Relaxed surfaces of PdBi3 (Im-3)

Miller indices refer to the conventional cell with roughly a = 9.8 Å. A slab's termination, or an adsorbate's site, needn't be the most stable one. Unless it was free, the lattice is the bulk crystal's, which may come from another functional.

A (100) slab (24 Bi and 8 Pd atoms), relaxed in r2SCAN with the first 16 atoms held:
32
Lattice="9.8849 0 0 0 9.8849 0 0 0 22.788" pbc="T T F"
Bi 3.42 0 6.068
Bi 6.465 0 6.068
Bi 4.942 3.456 6.221
Bi 4.942 6.429 6.221
Pd 2.522 2.459 6.969
Pd 7.363 2.459 6.969
Pd 2.522 7.426 6.969
Pd 7.363 7.426 6.969
Bi 0 1.556 7.748
Bi 1.561 4.942 7.695
Bi 8.324 4.942 7.695
Bi 0 8.329 7.748
Bi 3.386 1.579 9.366
Bi 6.499 1.579 9.366
Bi 3.386 8.306 9.366
Bi 6.499 8.306 9.366
Bi 0 1.563 10.883
Bi 1.572 4.942 10.867
Bi 8.313 4.942 10.867
Bi 0 8.322 10.883
Pd 2.446 2.499 11.777
Pd 7.439 2.499 11.777
Pd 2.446 7.386 11.777
Pd 7.439 7.386 11.777
Bi 4.942 3.44 12.489
Bi 4.942 6.445 12.489
Bi 3.418 0 12.661
Bi 6.467 0 12.661
Bi 1.535 3.412 14.218
Bi 8.35 3.412 14.218
Bi 1.535 6.472 14.218
Bi 8.35 6.472 14.218

A (100) slab (24 Bi and 8 Pd atoms), relaxed in r2SCAN with the first 16 atoms held:
32
Lattice="9.8849 0 0 0 9.8849 0 0 0 22.788" pbc="T T F"
Bi 1.536 3.414 6.037
Bi 8.349 3.414 6.037
Bi 1.536 6.471 6.037
Bi 8.349 6.471 6.037
Bi 3.427 0 7.584
Bi 6.458 0 7.584
Bi 4.942 3.443 7.746
Bi 4.942 6.442 7.746
Pd 2.471 2.471 8.451
Pd 7.414 2.471 8.451
Pd 2.471 7.414 8.451
Pd 7.414 7.414 8.451
Bi 0 1.557 9.343
Bi 0 8.328 9.343
Bi 1.579 4.942 9.366
Bi 8.306 4.942 9.366
Bi 3.407 1.544 10.828
Bi 6.478 1.544 10.828
Bi 3.407 8.341 10.828
Bi 6.478 8.341 10.828
Bi 0 1.552 12.52
Bi 0 8.333 12.52
Bi 1.564 4.942 12.574
Bi 8.321 4.942 12.574
Pd 2.535 2.446 13.231
Pd 7.35 2.446 13.231
Pd 2.535 7.439 13.231
Pd 7.35 7.439 13.231
Bi 4.942 3.453 13.981
Bi 4.942 6.432 13.981
Bi 3.423 0 14.159
Bi 6.462 0 14.159

A (100) slab with H added as an adsorbate (24 Bi, 1 H and 8 Pd atoms), relaxed in r2SCAN with the first 16 atoms held:
33
Lattice="9.8849 0 0 0 9.8849 0 0 0 22.788" pbc="T T F"
Bi 1.536 3.414 6.037
Bi 8.349 3.414 6.037
Bi 1.536 6.471 6.037
Bi 8.349 6.471 6.037
Bi 3.427 0 7.584
Bi 6.458 0 7.584
Bi 4.942 3.443 7.746
Bi 4.942 6.442 7.746
Pd 2.471 2.471 8.451
Pd 7.414 2.471 8.451
Pd 2.471 7.414 8.451
Pd 7.414 7.414 8.451
Bi 0 1.557 9.343
Bi 0 8.328 9.343
Bi 1.579 4.942 9.366
Bi 8.306 4.942 9.366
Bi 6.5 1.429 10.815
Bi 3.444 1.615 10.84
Bi 6.417 8.215 10.848
Bi 3.352 8.422 10.871
Bi 0.009 1.487 12.512
Bi 1.581 4.914 12.544
Bi 9.874 8.264 12.525
Bi 8.324 4.881 12.576
Pd 7.363 2.385 13.213
Pd 7.343 7.363 13.246
Pd 2.522 2.439 13.294
Pd 2.531 7.382 13.256
Bi 4.986 3.392 14.043
Bi 4.933 6.382 14.037
Bi 6.446 9.822 14.113
Bi 3.413 9.823 14.202
H 1.948 2.91 14.697

A (100) slab with H added as an adsorbate (24 Bi, 1 H and 8 Pd atoms), relaxed in r2SCAN with the first 16 atoms held:
33
Lattice="9.8849 0 0 0 9.8849 0 0 0 22.788" pbc="T T F"
Bi 3.42 0 6.068
Bi 6.465 0 6.068
Bi 4.942 3.456 6.221
Bi 4.942 6.429 6.221
Pd 2.522 2.459 6.969
Pd 7.363 2.459 6.969
Pd 2.522 7.426 6.969
Pd 7.363 7.426 6.969
Bi 0 1.556 7.748
Bi 1.561 4.942 7.695
Bi 8.324 4.942 7.695
Bi 0 8.329 7.748
Bi 3.386 1.579 9.366
Bi 6.499 1.579 9.366
Bi 3.386 8.306 9.366
Bi 6.499 8.306 9.366
Bi 0 1.573 10.89
Bi 1.574 4.987 10.854
Bi 8.311 4.987 10.854
Bi 0 8.338 10.892
Pd 2.447 2.561 11.785
Pd 7.438 2.561 11.785
Pd 2.481 7.392 11.798
Pd 7.403 7.392 11.798
Bi 3.439 0.039 12.52
Bi 6.446 0.039 12.52
Bi 4.942 3.618 12.479
Bi 4.942 6.664 13.006
Bi 1.532 3.403 14.236
Bi 8.353 3.403 14.236
Bi 1.549 6.441 14.223
Bi 8.335 6.441 14.223
H 4.942 3.217 14.251

A (100) slab (24 Bi and 8 Pd atoms), relaxed in r2SCAN with the first 16 atoms held:
32
Lattice="9.8849 0 0 0 9.8849 0 0 0 22.788" pbc="T T F"
Bi 3.42 0 6.068
Bi 6.465 0 6.068
Bi 4.942 3.456 6.221
Bi 4.942 6.429 6.221
Pd 2.522 2.459 6.969
Pd 7.363 2.459 6.969
Pd 2.522 7.426 6.969
Pd 7.363 7.426 6.969
Bi 0 1.556 7.748
Bi 1.561 4.942 7.695
Bi 8.324 4.942 7.695
Bi 0 8.329 7.748
Bi 3.386 1.579 9.366
Bi 6.499 1.579 9.366
Bi 3.386 8.306 9.366
Bi 6.499 8.306 9.366
Bi 0 1.598 10.893
Bi 1.576 5.011 10.857
Bi 8.309 5.011 10.857
Bi 0 8.364 10.903
Pd 2.432 2.578 11.795
Pd 7.453 2.578 11.795
Pd 2.478 7.423 11.808
Pd 7.407 7.423 11.808
Bi 4.942 3.687 11.969
Bi 3.439 0.067 12.555
Bi 6.445 0.067 12.555
Bi 4.942 6.561 12.891
Bi 1.541 3.487 14.215
Bi 8.344 3.487 14.215
Bi 1.55 6.529 14.247
Bi 8.335 6.529 14.247

A (100) slab with CO added as an adsorbate (24 Bi, 1 C, 1 O and 8 Pd atoms), relaxed in r2SCAN with the first 16 atoms held:
34
Lattice="9.8849 0 0 0 9.8849 0 0 0 22.788" pbc="T T F"
Bi 1.536 3.414 6.037
Bi 8.349 3.414 6.037
Bi 1.536 6.471 6.037
Bi 8.349 6.471 6.037
Bi 3.427 0 7.584
Bi 6.458 0 7.584
Bi 4.942 3.443 7.746
Bi 4.942 6.442 7.746
Pd 2.471 2.471 8.451
Pd 7.414 2.471 8.451
Pd 2.471 7.414 8.451
Pd 7.414 7.414 8.451
Bi 0 1.557 9.343
Bi 0 8.328 9.343
Bi 1.579 4.942 9.366
Bi 8.306 4.942 9.366
Bi 6.465 1.497 10.835
Bi 6.442 8.284 10.845
Bi 3.376 8.466 10.834
Bi 3.38 1.672 10.949
Bi 9.862 1.438 12.458
Bi 1.58 4.927 12.498
Bi 0.015 8.23 12.514
Bi 8.335 4.891 12.563
Pd 7.384 2.391 13.225
Pd 2.572 7.375 13.193
Pd 7.372 7.372 13.233
Pd 2.475 2.41 13.458
Bi 4.962 6.357 13.955
Bi 5.049 3.385 14.131
Bi 6.5 9.821 14.134
Bi 3.477 9.737 14.268
C 1.715 2.767 15.205
O 1.279 2.972 16.238

A (100) slab with CO added as an adsorbate (24 Bi, 1 C, 1 O and 8 Pd atoms), relaxed in r2SCAN with the first 16 atoms held:
34
Lattice="9.8849 0 0 0 9.8849 0 0 0 22.788" pbc="T T F"
Bi 3.42 0 6.068
Bi 6.465 0 6.068
Bi 4.942 3.456 6.221
Bi 4.942 6.429 6.221
Pd 2.522 2.459 6.969
Pd 7.363 2.459 6.969
Pd 2.522 7.426 6.969
Pd 7.363 7.426 6.969
Bi 0 1.556 7.748
Bi 1.561 4.942 7.695
Bi 8.324 4.942 7.695
Bi 0 8.329 7.748
Bi 3.386 1.579 9.366
Bi 6.499 1.579 9.366
Bi 3.386 8.306 9.366
Bi 6.499 8.306 9.366
Bi 9.883 1.52 10.904
Bi 1.575 4.878 10.856
Bi 8.31 4.878 10.854
Bi -0.001 8.297 10.892
Pd 2.475 2.467 11.808
Pd 7.407 2.463 11.802
Pd 2.427 7.311 11.795
Pd 7.452 7.315 11.788
Bi 4.942 6.21 11.987
Bi 3.455 9.821 12.53
Bi 6.465 9.822 12.596
Bi 4.945 3.328 12.882
Bi 1.537 3.363 14.241
Bi 8.326 3.361 14.244
Bi 1.528 6.404 14.212
Bi 8.334 6.404 14.212
C 9.847 9.792 14.69
O 9.868 9.833 15.818
